Relaxed structures from a DFT study of SiMe2Cl2 adsorbed on Si0.5Ge0.5(100)-(2×1), with one H on each dimer atom

They can include metastable forms and reference structures, such as a clean host or a free molecule. Learned potentials proposed many of the starting structures, and made any amorphous part.

A slab (C2Cl2Ge28H30Si29), relaxed in r2SCAN+rVV10 with the first 32 atoms held:
91
Lattice="11.0667 0 0 0 11.0667 0 0 0 32" pbc="T T F"
H 3.598 0.842 5.015
H 9.121 0.841 5.006
H 4.704 1.916 5.021
H 10.257 1.954 5.036
H 0.807 3.582 5.037
H 6.372 3.599 5.017
H 1.93 4.685 5.029
H 7.483 4.721 5.046
H 9.133 6.326 5.044
H 3.584 6.371 5
H 4.724 7.489 5.036
H 10.237 7.505 5.044
H 0.831 9.102 5.049
H 6.342 9.119 5.042
H 1.928 10.234 5.017
H 7.467 10.225 5.018
Ge 2.767 0 5.959
Ge 8.3 0 5.959
Si 0 2.767 5.959
Ge 5.533 2.767 5.959
Ge 2.767 5.533 5.959
Si 8.3 5.533 5.959
Si 0 8.3 5.959
Si 5.533 8.3 5.959
Si 1.383 1.383 7.343
Ge 6.917 1.383 7.343
Si 4.15 4.15 7.343
Ge 9.683 4.15 7.343
Si 1.383 6.917 7.343
Si 6.917 6.917 7.343
Ge 4.15 9.683 7.343
Ge 9.683 9.683 7.343
Si 2.725 2.808 8.674
Si 0.051 5.513 8.702
Ge 5.533 5.535 8.722
Ge 2.754 8.278 8.743
Si 8.257 8.302 8.688
Si 5.549 11.046 8.714
Ge 11.065 0.044 8.761
Ge 8.331 2.742 8.787
Ge 4.118 1.384 9.983
Ge 9.665 6.9 9.984
Si 1.373 4.134 10.133
Si 6.933 4.165 10.062
Si 1.397 9.701 10.058
Si 9.715 1.399 10.227
Ge 4.163 6.92 10.226
Ge 6.9 9.66 10.168
Ge 5.531 2.776 11.363
Si 8.28 5.547 11.357
Ge 11.054 8.32 11.362
Si 2.772 11.057 11.357
Si 0.042 2.77 11.569
Ge 2.732 5.496 11.626
Ge 8.335 11.053 11.623
Si 5.534 8.303 11.652
Si 1.46 1.298 12.811
Ge 9.643 4.24 12.84
Si 4.079 9.777 12.849
Ge 6.827 1.428 12.919
Si 6.991 6.837 12.854
Ge 1.286 6.99 12.938
Si 9.772 9.608 12.9
Ge 4.229 4.076 12.957
Si 0.489 10.612 14.048
Si 4.996 0.461 14.113
Ge 3.256 2.177 14.146
Ge 7.798 3.302 14.134
Si 6.093 5.049 14.104
Si 10.521 6.05 14.136
Ge 8.801 7.785 14.123
Ge 2.238 8.904 14.116
H 0.147 11.02 15.445
H 5.354 0.063 15.506
H 5.804 5.413 15.516
H 10.846 5.645 15.535
H 2.824 2.508 15.584
H 8.201 2.965 15.581
H 8.389 8.161 15.554
H 2.59 8.617 15.578
Cl 2.938 5.722 16.416
Cl 5.308 8.097 16.66
Si 4.071 6.84 17.731
H 5.776 5.105 18.054
H 2.335 8.534 18.102
C 5.127 5.684 18.712
C 2.924 7.877 18.743
H 4.503 4.989 19.279
H 2.239 7.243 19.309
H 5.753 6.242 19.41
H 3.49 8.495 19.443

A slab (C2Cl2Ge28H30Si29), relaxed in r2SCAN+rVV10 with the first 32 atoms held:
91
Lattice="11.0667 0 0 0 11.0667 0 0 0 32" pbc="T T F"
H 3.598 0.842 5.015
H 9.121 0.841 5.006
H 4.704 1.916 5.021
H 10.257 1.954 5.036
H 0.807 3.582 5.037
H 6.372 3.599 5.017
H 1.93 4.685 5.029
H 7.483 4.721 5.046
H 9.133 6.326 5.044
H 3.584 6.371 5
H 4.724 7.489 5.036
H 10.237 7.505 5.044
H 0.831 9.102 5.049
H 6.342 9.119 5.042
H 1.928 10.234 5.017
H 7.467 10.225 5.018
Ge 2.767 0 5.959
Ge 8.3 0 5.959
Si 0 2.767 5.959
Ge 5.533 2.767 5.959
Ge 2.767 5.533 5.959
Si 8.3 5.533 5.959
Si 0 8.3 5.959
Si 5.533 8.3 5.959
Si 1.383 1.383 7.343
Ge 6.917 1.383 7.343
Si 4.15 4.15 7.343
Ge 9.683 4.15 7.343
Si 1.383 6.917 7.343
Si 6.917 6.917 7.343
Ge 4.15 9.683 7.343
Ge 9.683 9.683 7.343
Si 2.725 2.807 8.676
Si 0.053 5.512 8.701
Ge 5.532 5.533 8.722
Ge 2.754 8.275 8.741
Si 8.259 8.304 8.689
Si 5.549 11.05 8.714
Ge 11.063 0.045 8.761
Ge 8.329 2.74 8.787
Ge 4.12 1.388 9.988
Ge 9.67 6.901 9.982
Si 1.37 4.13 10.137
Si 6.929 4.161 10.062
Si 1.395 9.697 10.053
Si 9.713 1.399 10.228
Ge 4.16 6.916 10.223
Ge 6.905 9.669 10.168
Si 8.286 5.542 11.346
Si 2.77 11.052 11.347
Ge 5.528 2.782 11.378
Ge 11.055 8.322 11.366
Si 0.036 2.765 11.574
Ge 2.73 5.491 11.628
Si 5.535 8.307 11.635
Ge 8.337 11.062 11.637
Si 1.458 1.284 12.804
Ge 9.633 4.238 12.846
Si 6.993 6.839 12.821
Si 4.081 9.776 12.835
Ge 6.826 1.44 12.94
Ge 1.286 6.987 12.939
Si 9.779 9.61 12.91
Ge 4.219 4.078 12.976
Si 4.989 0.455 14.114
Ge 3.244 2.164 14.146
Si 6.08 5.087 14.103
Si 10.514 6.051 14.134
Ge 8.791 7.783 14.11
Ge 2.264 8.884 14.125
Si 0.508 10.597 14.062
Ge 7.78 3.328 14.161
H 5.337 0.035 15.504
H 5.784 5.554 15.486
H 10.829 5.653 15.537
H 8.356 8.149 15.539
H 0.167 11.017 15.455
H 2.768 2.457 15.573
H 8.194 2.995 15.604
H 2.663 8.565 15.575
Cl 2.802 5.443 16.408
Cl 5.131 3.239 17.405
H 5.669 6.522 17.747
Si 3.932 4.807 18.011
C 5.013 6.201 18.557
H 2.168 3.362 18.913
H 4.404 7.054 18.863
C 2.777 4.177 19.307
H 5.634 5.894 19.401
H 2.11 4.974 19.641
H 3.336 3.805 20.168

A slab (C2Cl2Ge28H30Si29), relaxed in r2SCAN+rVV10 with the first 32 atoms held:
91
Lattice="11.0667 0 0 0 11.0667 0 0 0 32" pbc="T T F"
H 3.598 0.842 5.015
H 9.121 0.841 5.006
H 4.704 1.916 5.021
H 10.257 1.954 5.036
H 0.807 3.582 5.037
H 6.372 3.599 5.017
H 1.93 4.685 5.029
H 7.483 4.721 5.046
H 9.133 6.326 5.044
H 3.584 6.371 5
H 4.724 7.489 5.036
H 10.237 7.505 5.044
H 0.831 9.102 5.049
H 6.342 9.119 5.042
H 1.928 10.234 5.017
H 7.467 10.225 5.018
Ge 2.767 0 5.959
Ge 8.3 0 5.959
Si 0 2.767 5.959
Ge 5.533 2.767 5.959
Ge 2.767 5.533 5.959
Si 8.3 5.533 5.959
Si 0 8.3 5.959
Si 5.533 8.3 5.959
Si 1.383 1.383 7.343
Ge 6.917 1.383 7.343
Si 4.15 4.15 7.343
Ge 9.683 4.15 7.343
Si 1.383 6.917 7.343
Si 6.917 6.917 7.343
Ge 4.15 9.683 7.343
Ge 9.683 9.683 7.343
Si 2.725 2.807 8.676
Si 0.053 5.512 8.702
Ge 5.532 5.533 8.722
Ge 2.754 8.275 8.74
Si 8.259 8.304 8.689
Si 5.549 11.05 8.714
Ge 11.063 0.045 8.761
Ge 8.329 2.741 8.787
Ge 4.121 1.388 9.988
Ge 9.67 6.901 9.982
Si 1.371 4.13 10.137
Si 6.929 4.161 10.062
Si 1.395 9.697 10.053
Si 9.712 1.399 10.228
Ge 4.16 6.916 10.224
Ge 6.905 9.67 10.168
Si 8.286 5.542 11.346
Si 2.77 11.051 11.347
Ge 5.528 2.783 11.379
Ge 11.055 8.322 11.366
Si 0.035 2.765 11.574
Ge 2.73 5.491 11.628
Si 5.535 8.307 11.634
Ge 8.336 11.063 11.638
Si 1.458 1.283 12.802
Ge 9.633 4.238 12.846
Si 6.993 6.839 12.821
Si 4.082 9.775 12.835
Ge 6.826 1.441 12.941
Ge 1.286 6.987 12.939
Si 9.779 9.61 12.909
Ge 4.22 4.079 12.978
Si 4.989 0.455 14.113
Ge 3.243 2.163 14.144
Si 6.08 5.09 14.107
Si 10.515 6.051 14.134
Ge 8.792 7.783 14.109
Ge 2.264 8.884 14.125
Si 0.509 10.597 14.062
Ge 7.781 3.33 14.162
H 5.336 0.035 15.504
H 5.788 5.56 15.489
H 10.829 5.654 15.537
H 8.356 8.149 15.538
H 0.168 11.018 15.454
H 2.763 2.451 15.571
H 8.196 2.996 15.604
H 2.664 8.564 15.574
Cl 2.81 5.424 16.39
Cl 5.159 3.213 17.348
H 5.589 6.481 17.894
Si 3.893 4.712 17.994
H 2.139 3.166 18.73
C 4.918 6.094 18.662
H 4.278 6.911 19.001
C 2.707 3.97 19.201
H 5.521 5.749 19.504
H 2.003 4.725 19.557
H 3.243 3.557 20.058

A slab (C2Cl2Ge28H30Si29), relaxed in r2SCAN+rVV10 with the first 32 atoms held:
91
Lattice="11.0667 0 0 0 11.0667 0 0 0 32" pbc="T T F"
H 3.598 0.842 5.015
H 9.121 0.841 5.006
H 4.704 1.916 5.021
H 10.257 1.954 5.036
H 0.807 3.582 5.037
H 6.372 3.599 5.017
H 1.93 4.685 5.029
H 7.483 4.721 5.046
H 9.133 6.326 5.044
H 3.584 6.371 5
H 4.724 7.489 5.036
H 10.237 7.505 5.044
H 0.831 9.102 5.049
H 6.342 9.119 5.042
H 1.928 10.234 5.017
H 7.467 10.225 5.018
Ge 2.767 0 5.959
Ge 8.3 0 5.959
Si 0 2.767 5.959
Ge 5.533 2.767 5.959
Ge 2.767 5.533 5.959
Si 8.3 5.533 5.959
Si 0 8.3 5.959
Si 5.533 8.3 5.959
Si 1.383 1.383 7.343
Ge 6.917 1.383 7.343
Si 4.15 4.15 7.343
Ge 9.683 4.15 7.343
Si 1.383 6.917 7.343
Si 6.917 6.917 7.343
Ge 4.15 9.683 7.343
Ge 9.683 9.683 7.343
Si 2.725 2.807 8.675
Si 0.052 5.513 8.702
Ge 5.533 5.533 8.722
Ge 2.754 8.275 8.74
Si 8.258 8.304 8.689
Si 5.55 11.049 8.715
Ge 11.063 0.045 8.761
Ge 8.33 2.74 8.787
Ge 4.12 1.387 9.987
Ge 9.669 6.9 9.983
Si 1.369 4.129 10.136
Si 6.931 4.162 10.062
Si 1.396 9.697 10.052
Si 9.712 1.399 10.228
Ge 4.162 6.919 10.223
Ge 6.906 9.669 10.169
Si 8.285 5.542 11.35
Si 2.77 11.052 11.347
Ge 5.533 2.779 11.375
Ge 11.054 8.324 11.364
Si 0.034 2.765 11.575
Ge 2.73 5.492 11.621
Si 5.537 8.308 11.638
Ge 8.337 11.062 11.639
Si 1.457 1.284 12.803
Ge 9.631 4.236 12.85
Si 6.994 6.839 12.828
Si 4.082 9.778 12.837
Ge 6.826 1.44 12.943
Ge 1.286 6.987 12.934
Si 9.78 9.61 12.912
Ge 4.223 4.079 12.965
Si 4.989 0.458 14.118
Ge 3.244 2.167 14.138
Si 6.077 5.086 14.108
Si 10.519 6.05 14.133
Ge 8.795 7.783 14.115
Ge 2.263 8.885 14.122
Si 0.508 10.599 14.066
Ge 7.779 3.327 14.167
H 5.333 0.041 15.508
H 5.773 5.542 15.493
H 10.847 5.649 15.533
H 8.364 8.149 15.544
H 0.169 11.017 15.459
H 2.764 2.474 15.561
H 8.19 2.993 15.609
H 2.661 8.56 15.571
H 2.725 4.991 15.804
H 3.721 6.252 16.546
C 2.939 5.515 16.737
H 2.035 6.044 17.047
Cl 5.093 3.242 17.439
Si 3.46 4.343 18.067
Cl 1.921 3.018 18.419
H 4.742 5.856 19.504
C 3.906 5.17 19.656
H 3.056 5.738 20.039
H 4.196 4.436 20.408
